Relaxed structures: In0.25Ga0.75As/In0.0625Al0.375Ga0.5625As on InP(001)

Each layer is strained to the substrate's lattice, and an alloy is one quasirandom cell.

A superlattice of the two layers (Al9As48Ga30In9), relaxed in r2SCAN:
96
Lattice="8.3226 0 0 0 8.3226 0 0 0 33.3849" pbc="T T T"
Ga 4.208 0.004 0.702
In 8.284 0.006 0.679
Ga 4.195 4.156 0.742
Ga 8.281 4.158 0.684
As 2.176 0.004 2.045
As 2.063 4.16 1.986
As 6.158 0.011 2.217
As 6.25 4.152 2.156
Ga 6.229 6.231 3.541
In 2.09 2.098 3.57
Ga 6.228 2.093 3.588
In 2.089 6.227 3.563
As 8.23 2.078 5.034
As 4.272 6.231 5.011
As 8.209 6.245 4.993
As 4.25 2.091 5.052
Ga 4.211 4.179 6.373
Ga 8.265 4.18 6.37
Ga 4.214 8.303 6.376
Ga 8.266 8.304 6.373
As 2.087 4.252 7.646
As 2.076 8.233 7.663
As 6.243 0 7.802
As 6.227 4.162 7.784
In 2.094 2.091 9.131
Ga 6.229 2.093 9.146
Ga 2.092 6.231 9.109
Ga 6.231 6.231 9.137
As 8.313 6.159 10.459
As 4.174 6.254 10.518
As 4.267 2.069 10.607
As 8.216 2.167 10.55
Ga 4.204 4.183 11.896
Ga 8.262 4.186 11.932
Ga 4.218 8.302 11.953
In 8.267 8.299 11.97
As 2.091 4.165 13.163
As 2.185 8.321 13.302
As 6.205 4.189 13.37
As 6.14 8.304 13.507
In 2.119 2.129 14.784
Ga 6.191 2.127 14.794
In 2.12 6.196 14.791
Ga 6.191 6.202 14.833
As 8.223 2.184 16.178
As 8.23 6.142 16.194
As 4.25 2.103 16.314
As 4.244 6.221 16.331
In 8.289 0.004 17.626
Ga 8.281 4.161 17.637
Ga 4.204 0.002 17.664
Ga 4.2 4.16 17.693
As 2.069 4.156 18.995
As 2.169 0.005 19.056
As 6.159 0.002 19.143
As 6.253 4.159 19.08
Al 2.092 2.092 20.39
Al 6.235 2.093 20.439
Ga 2.095 6.229 20.383
Al 6.237 6.23 20.433
As 0.014 2.077 21.756
As 4.151 2.093 21.765
As 0.014 6.244 21.757
As 4.153 6.23 21.767
Al 0.007 4.162 23.11
Ga 4.154 4.162 23.12
Al 0.008 8.321 23.113
Ga 4.154 8.321 23.122
As 2.077 -0.001 24.48
As 6.248 -0.001 24.474
As 2.091 4.16 24.462
As 6.233 4.159 24.455
Ga 2.097 2.091 25.827
Al 6.229 2.091 25.823
Ga 2.096 6.23 25.823
Ga 6.229 6.229 25.821
As 0.002 2.167 27.138
As 0.004 6.158 27.143
As 4.16 2.069 27.2
As 4.159 6.25 27.201
Ga 4.156 4.161 28.541
In 0.008 0 28.608
Ga 0.007 4.163 28.573
Ga 4.155 8.32 28.592
As 2.106 4.158 29.937
As 6.22 4.161 29.91
As 6.141 8.322 30.045
As 2.183 8.319 30.07
Al 6.208 2.119 31.309
Al 6.211 6.202 31.307
Al 2.124 2.116 31.355
Ga 2.129 6.197 31.359
As 8.305 2.181 32.6
As 8.304 6.145 32.614
As 4.19 2.106 32.733
As 4.198 6.216 32.745
